Relaxed structures: Fm-3m Na2O(111) on Pnma SrGd2O4(100)

6 cells of Na2O(111) on 2 of SrGd2O4(100), with [1-21] along [010]; the film is strained by +3.4% and +3.2% in the plane and −2.1% along its normal. The learned potential PET-MAD placed the film on the substrate, for up to three pairs of terminations. DFT then relaxed up to 6 Å on each side of the interface, with the rest of the substrate held and the rest of the film rigid, and the same atoms of each slab alone.

The interface (32 Gd, 72 Na, 100 O and 16 Sr atoms), relaxed in r2SCAN+rVV10:
220
Lattice="6.9009 0 0 0 11.9805 0 0 0 51.2" pbc="T T F"
Sr 0.867 7.939 6.662
Sr 4.317 7.939 6.662
O 2.589 9.642 6.897
O 6.04 9.642 6.897
O 2.587 6.229 7.576
O 6.037 6.229 7.576
Gd 0.861 10.694 8.107
Gd 4.311 10.694 8.107
O 0.863 0.871 8.286
O 4.314 0.871 8.286
Gd 0.864 4.712 8.307
Gd 4.314 4.712 8.307
O 2.589 3.558 8.896
O 6.04 3.558 8.896
O 0.864 8.555 9.089
O 4.314 8.555 9.089
Gd 2.588 1.353 9.549
Gd 6.039 1.353 9.549
Gd 2.589 7.381 9.714
Gd 6.04 7.381 9.714
O 2.588 11.008 9.652
O 6.039 11.008 9.652
O 0.861 5.789 10.172
O 4.311 5.789 10.172
O 0.863 2.147 11.065
O 4.314 2.147 11.065
Sr 0.864 10.271 11.403
Sr 4.314 10.271 11.403
Sr 2.587 4.106 11.452
Sr 6.038 4.106 11.452
O 2.587 8.071 11.795
O 6.038 8.071 11.795
O 2.588 11.764 12.604
O 6.038 11.764 12.604
Gd 0.863 7.316 13.082
Gd 4.313 7.316 13.082
Gd 0.863 1.348 13.167
Gd 4.313 1.348 13.167
O 0.863 5.039 13.186
O 4.313 5.039 13.186
O 2.588 2.597 13.807
O 6.038 2.597 13.807
O 0.863 9.384 14.022
O 4.313 9.384 14.022
O 2.588 6.941 14.643
O 6.038 6.941 14.643
Gd 2.588 4.664 14.747
Gd 6.038 4.664 14.747
Gd 2.588 10.633 14.662
Gd 6.038 10.633 14.662
O 0.863 0.216 15.226
O 4.313 0.216 15.226
O 0.863 3.839 16.069
O 4.313 3.839 16.069
Sr 2.588 1.79 16.428
Sr 6.038 1.79 16.428
Sr 0.863 7.78 16.428
Sr 4.313 7.78 16.428
O 2.588 9.829 16.788
O 6.038 9.829 16.788
O 2.588 6.207 17.631
O 6.038 6.207 17.631
Gd 0.863 10.654 18.109
Gd 4.313 10.654 18.109
O 0.863 0.951 18.213
O 4.313 0.951 18.213
Gd 0.863 4.642 18.194
Gd 4.313 4.642 18.194
O 2.588 3.394 18.834
O 6.038 3.394 18.834
O 0.863 8.587 19.049
O 4.313 8.587 19.049
Gd 2.588 7.338 19.689
Gd 6.038 7.338 19.689
O 2.588 11.03 19.67
O 6.038 11.03 19.67
Gd 2.588 1.326 19.774
Gd 6.038 1.326 19.774
O 0.863 5.774 20.253
O 4.313 5.774 20.253
O 0.862 2.093 21.096
O 4.314 2.094 21.077
Sr 2.59 4.217 21.426
Sr 6.041 4.223 21.438
Sr 4.326 10.165 21.442
Sr 0.83 10.17 21.496
O 2.593 8.189 21.86
O 6.017 8.188 21.859
O 2.592 11.701 22.722
O 6.032 11.695 22.794
Gd 4.342 1.318 23.181
Gd 0.84 1.363 23.219
O 0.853 5.095 23.156
O 4.333 5.096 23.157
Gd 4.308 7.349 23.231
Gd 0.874 7.38 23.304
O 2.611 2.597 23.658
O 6.021 2.642 23.678
O 0.869 9.501 24.14
O 4.238 9.394 24.412
Gd 2.582 4.599 24.679
Gd 6.053 4.711 24.708
O 2.573 6.844 24.722
Gd 2.556 10.793 24.682
O 6.006 6.953 24.754
Gd 6.041 10.558 25.003
O 0.859 0.302 25.403
O 4.309 0.276 25.362
O 0.866 3.699 25.876
O 4.358 3.841 25.976
Sr 6.004 1.961 26.203
Na 3.901 7.885 26.168
Sr 2.679 1.993 26.611
Na 0.251 7.594 26.657
O 6.248 9.891 27.272
Na 4.136 5.406 27.596
Na 4.035 10.28 27.695
Na 0.541 11.812 27.696
Na 0.572 4.119 27.985
O 3.036 8.064 28.296
O 6.292 5.99 28.413
O 2.673 11.979 28.426
O 6.419 1.877 28.558
O 2.741 3.787 28.625
Na 1.53 9.652 28.801
Na 1.72 6.181 29.046
Na 5.211 7.878 28.978
Na 4.771 0.504 29.197
Na 4.983 3.652 29.179
Na 1.67 1.92 29.389
Na 6.255 5.906 30.669
Na 2.881 8.008 30.661
Na 2.668 11.775 30.716
Na 2.768 4.021 30.827
Na 6.196 9.987 30.837
Na 6.308 1.945 30.888
O 1.558 9.901 31.444
O 5.106 3.919 31.532
O 1.667 5.998 31.5
O 5.111 8.006 31.468
O 5.043 11.919 31.475
O 1.622 1.903 31.625
Na 3.961 5.982 32.245
Na 0.502 7.915 32.227
Na 3.888 1.928 32.266
Na 0.483 3.985 32.288
Na 3.905 9.931 32.281
Na 0.484 11.925 32.307
Na 1.626 1.953 33.856
Na 5.077 3.949 33.856
Na 1.626 5.946 33.856
Na 5.077 7.943 33.856
Na 1.626 9.94 33.856
Na 5.077 11.936 33.856
O 3.928 1.953 34.614
O 0.477 3.949 34.614
O 3.928 5.946 34.614
O 0.477 7.943 34.614
O 3.928 9.94 34.614
O 0.477 11.936 34.614
Na 6.227 1.953 35.375
Na 2.777 3.95 35.375
Na 6.227 5.946 35.375
Na 2.777 7.943 35.375
Na 6.227 9.94 35.375
Na 2.777 11.937 35.375
Na 3.926 1.953 36.943
Na 0.476 3.949 36.943
Na 3.926 5.946 36.943
Na 0.476 7.943 36.943
Na 3.926 9.94 36.943
Na 0.476 11.936 36.943
O 6.228 1.953 37.701
O 2.777 3.949 37.701
O 6.228 5.946 37.701
O 2.777 7.943 37.701
O 6.228 9.94 37.701
O 2.777 11.936 37.701
Na 1.627 1.953 38.462
Na 5.077 3.95 38.462
Na 1.627 5.946 38.462
Na 5.077 7.943 38.462
Na 1.627 9.94 38.462
Na 5.077 11.937 38.462
Na 6.227 1.953 40.029
Na 2.776 3.949 40.029
Na 6.227 5.946 40.029
Na 2.776 7.943 40.029
Na 6.227 9.94 40.029
Na 2.776 11.936 40.029
O 1.632 1.952 40.788
O 5.083 3.949 40.788
O 1.632 5.946 40.788
O 5.083 7.943 40.788
O 1.632 9.939 40.788
O 5.083 11.936 40.788
Na 3.922 1.95 41.538
Na 0.472 3.947 41.538
Na 3.922 5.944 41.538
Na 0.472 7.941 41.538
Na 3.922 9.937 41.538
Na 0.472 11.934 41.538
Na 1.628 1.955 43.109
Na 5.079 3.952 43.109
Na 1.628 5.949 43.109
Na 5.079 7.946 43.109
Na 1.628 9.943 43.109
Na 5.079 11.939 43.109
O 3.924 1.955 43.883
O 0.474 3.951 43.883
O 3.924 5.948 43.883
O 0.474 7.945 43.883
O 3.924 9.942 43.883
O 0.474 11.938 43.883
Na 6.225 1.952 44.657
Na 2.774 3.948 44.657
Na 6.225 5.945 44.657
Na 2.774 7.942 44.657
Na 6.225 9.939 44.657
Na 2.774 11.935 44.657

The strained slab of Fm-3m Na2O(111) alone (72 Na and 36 O atoms), relaxed in r2SCAN+rVV10:
108
Lattice="6.9009 0 0 0 11.9805 0 0 0 30.24" pbc="T T F"
Na 3.913 1.948 6.616
Na 0.463 3.946 6.617
Na 3.914 5.941 6.616
Na 0.462 7.938 6.617
Na 3.914 9.936 6.617
Na 0.463 11.932 6.616
O 6.212 1.949 7.387
O 2.762 3.946 7.387
O 6.212 5.942 7.387
O 2.762 7.939 7.387
O 6.212 9.935 7.387
O 2.761 11.932 7.387
Na 1.611 1.949 8.15
Na 5.061 3.945 8.15
Na 1.612 9.935 8.149
Na 1.613 5.943 8.15
Na 5.062 7.938 8.15
Na 5.063 11.933 8.15
Na 6.21 1.951 9.725
Na 2.76 3.946 9.725
Na 6.211 5.943 9.725
Na 2.761 7.942 9.726
Na 6.211 9.937 9.725
Na 2.758 11.933 9.724
O 1.609 1.949 10.488
O 5.06 3.946 10.488
O 1.61 5.943 10.488
O 5.06 7.94 10.488
O 1.61 9.937 10.488
O 5.06 11.934 10.488
Na 3.91 1.949 11.245
Na 0.459 3.946 11.245
Na 3.91 5.942 11.245
Na 0.459 7.939 11.245
Na 3.91 9.938 11.245
Na 0.459 11.934 11.245
Na 1.607 1.95 12.821
Na 5.058 3.946 12.821
Na 1.607 5.943 12.821
Na 5.058 7.94 12.821
Na 1.607 9.937 12.821
Na 5.058 11.933 12.821
O 3.909 1.95 13.58
O 0.459 3.946 13.58
O 3.909 5.943 13.58
O 0.459 7.94 13.58
O 3.909 9.937 13.58
O 0.459 11.933 13.58
Na 6.208 1.95 14.341
Na 2.758 3.947 14.341
Na 6.208 5.944 14.341
Na 2.758 7.94 14.341
Na 6.208 9.937 14.341
Na 2.758 11.934 14.341
Na 3.908 1.95 15.908
Na 0.457 3.946 15.908
Na 3.908 5.943 15.908
Na 0.457 7.94 15.908
Na 3.908 9.937 15.908
Na 0.457 11.933 15.908
O 6.209 1.95 16.666
O 2.759 3.946 16.666
O 6.209 5.943 16.666
O 2.759 7.94 16.666
O 6.209 9.937 16.666
O 2.759 11.933 16.666
Na 1.608 1.95 17.428
Na 5.058 3.947 17.428
Na 1.608 5.944 17.428
Na 5.058 7.94 17.428
Na 1.608 9.937 17.428
Na 5.058 11.934 17.428
Na 6.208 1.95 18.995
Na 2.758 3.946 18.995
Na 6.208 5.943 18.995
Na 2.758 7.94 18.995
Na 6.208 9.937 18.995
Na 2.758 11.933 18.995
O 1.613 1.949 19.753
O 5.064 3.946 19.753
O 1.613 5.943 19.753
O 5.064 7.94 19.753
O 1.613 9.936 19.753
O 5.064 11.933 19.753
Na 3.904 1.947 20.503
Na 0.453 3.944 20.503
Na 3.904 5.941 20.503
Na 0.453 7.938 20.503
Na 3.904 9.934 20.503
Na 0.453 11.931 20.503
Na 1.61 1.953 22.075
Na 5.06 3.949 22.075
Na 1.61 5.946 22.075
Na 5.06 7.943 22.075
Na 1.61 9.94 22.075
Na 5.06 11.936 22.075
O 3.906 1.952 22.848
O 0.455 3.949 22.848
O 3.906 5.945 22.848
O 0.455 7.942 22.848
O 3.906 9.939 22.848
O 0.455 11.936 22.848
Na 6.206 1.949 23.623
Na 2.756 3.946 23.623
Na 6.206 5.942 23.623
Na 2.756 7.939 23.623
Na 6.206 9.936 23.623
Na 2.756 11.932 23.623
